Relaxed surfaces of NbAg3S4 (P-43m)

Miller indices refer to the conventional cell with roughly a = 6.0 Å. A slab's termination, or an adsorbate's site, needn't be the most stable one. Unless it was free, the lattice is the bulk crystal's, which may come from another functional.

A (100) slab (18 Ag, 6 Nb and 24 S atoms), relaxed in r2SCAN+rVV10:
48
Lattice="8.4678 0 0 0 8.4678 0 0 0 32.7429" pbc="T T F"
Ag 0 0 7.585
S 4.234 2.384 8.955
S 4.234 6.084 8.955
S 0 1.939 9.062
S 0 6.529 9.062
Nb 4.234 4.234 10.328
Nb 0 0 10.434
Ag 2.187 2.072 10.371
Ag 6.28 2.072 10.371
Ag 2.187 6.396 10.371
Ag 6.28 6.396 10.371
S 2.318 4.234 11.698
S 6.15 4.234 11.698
S 1.912 0 11.764
S 6.556 0 11.764
Ag 4.234 4.234 13.346
Ag 0 0 13.406
S 0 1.911 15.042
S 4.234 2.321 14.995
S 4.234 6.147 14.995
S 0 6.557 15.042
Nb 4.234 4.234 16.345
Nb 0 0 16.398
Ag 2.136 2.098 16.371
Ag 6.332 2.098 16.371
Ag 2.136 6.369 16.371
Ag 6.332 6.369 16.371
S 1.913 0 17.747
S 6.554 0 17.747
S 2.323 4.234 17.701
S 6.145 4.234 17.701
Ag 4.234 4.234 19.337
Ag 0 0 19.397
S 0 1.916 21.045
S 4.234 2.322 20.979
S 4.234 6.146 20.979
S 0 6.552 21.045
Nb 4.234 4.234 22.309
Nb 0 0 22.415
Ag 2.162 2.046 22.371
Ag 6.306 2.046 22.371
Ag 2.162 6.421 22.371
Ag 6.306 6.421 22.371
S 2.295 4.234 23.681
S 6.173 4.234 23.681
S 1.85 0 23.788
S 6.618 0 23.788
Ag 4.234 4.234 25.158

A (100) slab (9 Ag, 3 Nb and 12 S atoms), relaxed in r2SCAN+rVV10 with the first 11 atoms held:
24
Lattice="5.9876 0 0 0 5.9876 0 0 0 31.1015" pbc="T T F"
Ag 0 0 11.736
S 4.635 1.352 13.378
S 1.352 4.635 13.378
Nb 0 0 14.73
Ag 2.994 0 14.73
Ag 0 2.994 14.73
S 1.352 1.352 16.083
S 4.635 4.635 16.083
Ag 0 0 17.724
S 4.635 1.352 19.365
S 1.352 4.635 19.365
S 4.694 1.294 7.381
S 1.294 4.694 7.381
Ag 2.994 0 8.697
Ag 0 2.994 8.697
Nb 0 0 8.752
S 1.362 1.362 10.111
S 4.626 4.626 10.111
Nb 0 0 20.697
Ag 2.994 0 20.712
Ag 0 2.994 20.712
S 1.359 1.359 22.106
S 4.628 4.628 22.106
Ag 0 0 23.623

A (110) slab (9 Ag, 3 Nb and 12 S atoms), relaxed in r2SCAN+rVV10:
24
Lattice="5.9876 0 0 0 8.4678 0 0 0 27.4817" pbc="T T F"
S 1.323 4.343 7.587
Ag 0.26 6.532 7.853
S 4.704 2.333 9.326
Ag 2.986 4.157 9.479
Nb 5.978 4.231 9.499
S 4.585 6.165 9.623
S 1.341 4.139 11.412
Ag 5.851 2.057 11.545
Ag 0.054 6.268 11.703
S 1.307 8.458 11.83
Ag 2.952 0.005 13.741
S 4.594 1.909 13.741
S 4.598 6.549 13.741
Nb 5.944 8.466 13.741
S 1.307 8.458 15.652
Ag 0.054 6.268 15.778
Ag 5.851 2.057 15.936
S 1.341 4.139 16.07
S 4.585 6.165 17.859
Ag 2.986 4.157 18.003
Nb 5.978 4.231 17.982
S 4.704 2.333 18.155
Ag 0.26 6.532 19.629
S 1.323 4.343 19.895

A (310) slab (18 Ag, 6 Nb and 24 S atoms), relaxed in r2SCAN+rVV10 with the first 24 atoms held:
48
Lattice="5.9876 0 0 0 18.9346 0 0 0 28.7982" pbc="T T F"
S 1.352 1.038 11.941
Nb 0 15.148 12.124
Ag 2.994 15.148 12.124
S 1.352 10.323 12.306
S 4.635 16.858 12.979
Ag 0 2.84 13.07
Ag 0 12.307 13.07
S 4.635 7.757 13.162
S 1.352 14.292 13.834
Nb 0 9.467 14.017
Ag 2.994 9.467 14.017
S 1.352 4.642 14.2
S 4.635 11.178 14.872
Ag 0 6.627 14.964
Ag 0 16.094 14.964
S 4.635 2.076 15.055
S 1.352 8.612 15.728
Nb 0 3.787 15.911
Ag 2.994 3.787 15.911
S 1.352 17.896 16.093
S 4.635 5.498 16.766
Ag 0 0.947 16.857
Ag 0 10.414 16.857
S 4.635 15.33 16.949
Ag 0.225 0.9 7.629
S 1.361 2.839 8.545
S 4.627 0.169 9.346
Ag 0.007 14.243 9.395
Nb 0.016 1.931 10.245
Ag 3.008 1.963 10.263
S 1.37 16.016 10.373
S 4.715 3.632 11.025
S 4.617 13.406 11.231
Ag 5.974 18.002 11.2
Ag 0.157 8.39 11.365
S 1.288 3.001 17.612
Nb 5.986 17.053 17.829
Ag 2.994 17.067 17.868
S 1.359 12.228 17.958
S 4.694 18.722 18.699
S 4.607 9.614 18.785
Ag 0.02 14.227 18.81
S 1.295 16.264 19.54
Nb 0.013 11.357 19.681
Ag 3.009 11.419 19.712
Ag 0.268 8.593 20.307
S 4.732 12.996 20.608
S 1.354 10.498 21.379

A (311) slab (18 Ag, 6 Nb and 24 S atoms), relaxed in r2SCAN+rVV10 with the first 19 atoms held:
48
Lattice="8.4678 0 0 4.2339 14.0422 0 0 0 25.4378" pbc="T T F"
S 4.234 11.243 10.826
S 1.913 4.53 11.001
S 6.555 4.53 11.001
Ag 4.234 0 11.321
Ag 2.117 7.021 11.321
Ag 6.351 7.021 11.321
Nb 8.468 5.106 12.224
S 4.234 7.783 12.458
S 8.468 7.413 12.632
S 2.321 0.7 12.806
S 6.147 0.7 12.806
Ag 2.117 3.191 13.127
Ag 6.351 3.191 13.127
Ag 4.234 10.213 13.127
Nb 4.234 1.277 14.029
S 8.468 3.953 14.263
S 4.234 3.583 14.437
S 6.147 10.912 14.611
S 10.789 10.912 14.611
S 6.607 12.209 7.374
S 10.329 12.209 7.374
S 8.468 2.02 7.937
Ag 4.234 7.659 7.884
Ag 1.707 0.387 8.171
Ag 6.761 0.387 8.171
Nb 8.468 12.778 8.603
S 4.234 1.022 8.988
S 6.173 8.373 9.193
S 10.762 8.373 9.193
Ag 6.327 10.904 9.487
Ag 10.609 10.904 9.487
Ag 8.468 3.402 9.833
Nb 4.234 8.955 10.434
S 8.468 11.602 10.662
Ag 8.468 6.401 14.941
Ag 6.286 13.438 14.936
Ag 10.65 13.438 14.936
Nb 4.234 11.475 15.864
S 4.234 0.095 16.085
S 4.234 13.729 16.352
Ag 4.234 2.475 16.621
S 6.579 6.969 16.564
S 10.357 6.969 16.564
Ag 6.321 9.504 16.724
Ag 10.615 9.504 16.724
Nb 8.468 7.652 17.596
S 4.234 10.356 17.863
S 8.468 9.837 18.097
